Relaxed structures: Pmna PdP2O6(210) on Fd-3m Ge(100)

1 cell of PdP2O6(210) on 4 of Ge(100), with [001] along [011]; the film is strained by +4.0% and −3.5% in the plane and −0.8% along its normal. The learned potential PET-MAD placed the film on the substrate, for up to three pairs of terminations. DFT then relaxed up to 6 Å on each side of the interface, with the rest of the substrate held and the rest of the film rigid, and the same atoms of each slab alone.

The interface (64 Ge, 8 H, 60 O, 20 P and 10 Pd atoms), relaxed in r2SCAN+rVV10:
162
Lattice="4.0008 0 0 0 16.0032 0 0 0 56" pbc="T T F"
H 1.194 2.016 7.534
H 2.812 2.007 7.539
H 1.194 6.016 7.534
H 2.812 6.008 7.539
H 1.194 10.017 7.534
H 2.812 10.009 7.539
H 1.194 14.018 7.534
H 2.812 14.01 7.539
Ge 0.005 2.009 8.479
Ge 0.005 6.01 8.479
Ge 0.005 10.011 8.479
Ge 0.005 14.011 8.479
Ge 0.003 0.008 9.856
Ge 0.003 4.009 9.856
Ge 0.003 8.01 9.856
Ge 0.003 12.011 9.856
Ge 2.004 0.005 11.265
Ge 2.004 4.005 11.265
Ge 2.004 8.006 11.265
Ge 2.004 12.007 11.265
Ge 2.001 2.005 12.686
Ge 2.001 6.005 12.686
Ge 2.001 10.006 12.686
Ge 2.001 14.007 12.686
Ge 0 2 14.103
Ge 0 6.001 14.103
Ge 0 10.002 14.103
Ge 0 14.003 14.103
Ge 0 0 15.517
Ge 0 4.001 15.517
Ge 0 8.002 15.517
Ge 0 12.002 15.517
Ge 2 0 16.932
Ge 2 4.001 16.932
Ge 2 8.002 16.932
Ge 2 12.002 16.932
Ge 2 2 18.346
Ge 2 6.001 18.346
Ge 2 10.002 18.346
Ge 2 14.003 18.346
Ge 0 2 19.761
Ge 0 6.001 19.761
Ge 0 10.002 19.761
Ge 0 14.003 19.761
Ge 0 0 21.175
Ge 0 4.001 21.175
Ge 0 8.002 21.175
Ge 0 12.002 21.175
Ge 2 0 22.59
Ge 2 4.001 22.59
Ge 2 8.002 22.59
Ge 2 12.002 22.59
Ge 2 2 24.004
Ge 2 6.001 24.004
Ge 2 10.002 24.004
Ge 2 14.003 24.004
Ge 0.002 2.014 25.436
Ge 3.998 5.995 25.412
Ge 3.999 10.008 25.44
Ge 0.018 13.988 25.413
Ge 0.083 15.991 26.835
Ge 3.944 4.029 26.883
Ge 3.983 7.981 26.854
Ge 3.999 12.007 26.888
Ge 1.991 7.687 28.317
Ge 2.137 15.655 28.297
Ge 1.941 4.295 28.373
Ge 2.03 12.332 28.374
Ge 1.734 1.937 28.903
Ge 1.767 10.004 29.001
O 0.331 9.951 30.22
Ge 2.808 14.038 30.184
Ge 1.679 6.059 30.32
O 0.49 1.765 30.352
P 3.69 9.697 31.586
P 1.187 1.614 31.717
O 2.192 2.839 31.702
O 2.969 8.418 31.721
O 2.671 10.907 31.664
Pd 3.558 6.384 31.806
O 1.941 0.366 31.946
Pd 1.372 14.383 31.996
O 0.018 4.388 32.299
O 0.828 12.415 32.291
P 3.227 3.265 32.85
O 0.697 9.96 32.761
P 1.627 11.287 32.829
O 0.168 1.944 32.862
O 0.152 6.902 33.941
O 0.58 14.869 33.984
O 2.464 3.318 34.123
O 2.353 11.306 34.123
O 2.349 0.149 35.241
P 3.438 6.914 35.236
O 2.414 8.16 35.239
P 1.33 14.906 35.263
O 2.699 5.691 35.717
O 2.079 13.688 35.74
Pd 3.351 3.784 35.871
Pd 1.432 11.778 35.876
O 0.047 1.867 35.976
O 0.72 9.871 35.977
P 3.346 0.613 36.406
O 0.413 7.373 36.43
P 1.42 8.613 36.407
O 0.35 15.376 36.437
O 0.19 4.244 37.607
O 0.571 12.244 37.607
O 2.567 0.599 37.687
O 2.197 8.602 37.69
P 3.414 4.226 38.89
O 2.419 5.475 38.863
P 1.344 12.229 38.892
O 2.349 13.47 38.864
O 2.691 2.988 39.316
O 2.067 10.988 39.31
Pd 3.378 1.079 39.45
Pd 1.383 9.078 39.452
O 0.697 7.168 39.594
O 0.064 15.174 39.589
O 0.413 4.688 40.035
P 1.42 5.928 40.013
O 0.35 12.691 40.042
P 3.346 13.931 40.012
O 0.19 1.559 41.212
O 0.571 9.56 41.213
O 2.197 5.917 41.295
O 2.567 13.918 41.292
P 3.414 1.542 42.495
O 2.419 2.791 42.469
P 1.344 9.545 42.498
O 2.349 10.785 42.469
O 2.691 0.303 42.922
O 2.067 8.304 42.915
Pd 1.389 6.377 43.086
Pd 3.376 14.381 43.084
O 0.677 4.478 43.168
O 0.083 12.481 43.169
O 0.416 2.014 43.649
P 1.413 3.253 43.609
P 3.349 11.256 43.611
O 0.348 10.019 43.654
O 2.219 3.304 44.88
O 0.574 6.741 44.874
O 2.543 11.307 44.883
O 0.192 14.739 44.873
O 2.402 0.001 46.05
O 2.365 8.003 46.053
P 1.31 6.838 46.191
P 3.457 14.839 46.19
O 0.665 1.761 46.502
O 0.106 9.758 46.499
Pd 1.296 3.636 46.646
Pd 3.485 11.638 46.64
O 1.934 5.57 46.727
O 2.838 13.57 46.73
P 1.446 0.643 47.207
P 3.323 8.644 47.209
O 0.334 7.39 47.31
O 0.432 15.392 47.307
O 2.142 0.954 48.445
O 2.632 8.96 48.448

The strained slab of Pmna PdP2O6(210) alone (60 O, 20 P and 10 Pd atoms), relaxed in r2SCAN+rVV10:
90
Lattice="4.0008 0 0 0 16.0032 0 0 0 32" pbc="T T F"
O 0.585 1.281 7.004
O 0.201 9.288 7.004
P 1.293 1.533 8.247
O 2.318 2.779 8.165
P 3.493 9.537 8.247
O 2.468 10.783 8.168
O 3.929 4.588 8.747
Pd 3.33 6.523 8.838
O 0.857 12.589 8.752
Pd 1.456 14.525 8.844
O 2.073 0.398 8.921
O 2.712 8.4 8.918
P 3.295 3.323 9.287
P 1.491 11.324 9.29
O 0.349 2.159 9.424
O 0.437 10.159 9.425
O 2.554 3.425 10.596
O 0.228 6.841 10.575
O 2.232 11.425 10.6
O 0.554 14.843 10.581
O 2.361 0.138 11.796
P 3.418 6.902 11.85
O 2.423 8.141 11.795
P 1.365 14.904 11.855
O 2.682 5.682 12.299
O 2.101 13.684 12.304
Pd 3.385 3.784 12.378
Pd 1.4 11.785 12.381
O 0.062 1.856 12.512
O 0.722 9.857 12.514
P 3.356 0.618 12.956
O 0.422 7.378 12.979
P 1.43 8.618 12.957
O 0.359 15.381 12.986
O 2.576 0.605 14.236
O 0.2 4.249 14.156
O 2.207 8.607 14.239
O 0.58 12.249 14.157
P 3.423 4.231 15.439
O 2.429 5.48 15.413
P 1.354 12.235 15.442
O 2.358 13.475 15.413
O 2.7 2.993 15.866
O 2.076 10.993 15.859
Pd 3.388 1.084 16
Pd 1.393 9.083 16.001
O 0.706 7.173 16.143
O 0.073 15.179 16.138
O 0.422 4.694 16.584
P 1.43 5.934 16.562
O 0.359 12.697 16.591
P 3.356 13.937 16.561
O 0.2 1.565 17.762
O 2.207 5.923 17.845
O 0.58 9.565 17.762
O 2.576 13.924 17.842
P 3.423 1.547 19.044
O 2.429 2.796 19.018
P 1.354 9.55 19.047
O 2.358 10.791 19.019
O 2.7 0.309 19.471
O 2.076 8.309 19.465
Pd 1.399 6.383 19.636
Pd 3.386 14.386 19.634
O 0.687 4.483 19.717
O 0.093 12.486 19.718
O 0.425 2.019 20.199
P 1.423 3.259 20.158
O 0.358 10.025 20.203
P 3.358 11.262 20.161
O 2.228 3.31 21.429
O 0.584 6.746 21.423
O 2.553 11.313 21.433
O 0.201 14.745 21.422
O 2.412 0.007 22.599
O 2.374 8.008 22.602
P 1.32 6.843 22.741
P 3.466 14.845 22.739
O 0.115 9.764 23.049
O 0.674 1.767 23.052
Pd 1.306 3.641 23.195
Pd 3.494 11.643 23.189
O 1.944 5.575 23.277
O 2.848 13.575 23.28
P 1.455 0.649 23.757
P 3.332 8.65 23.758
O 0.344 7.396 23.859
O 0.442 15.397 23.857
O 2.152 0.959 24.995
O 2.642 8.966 24.997
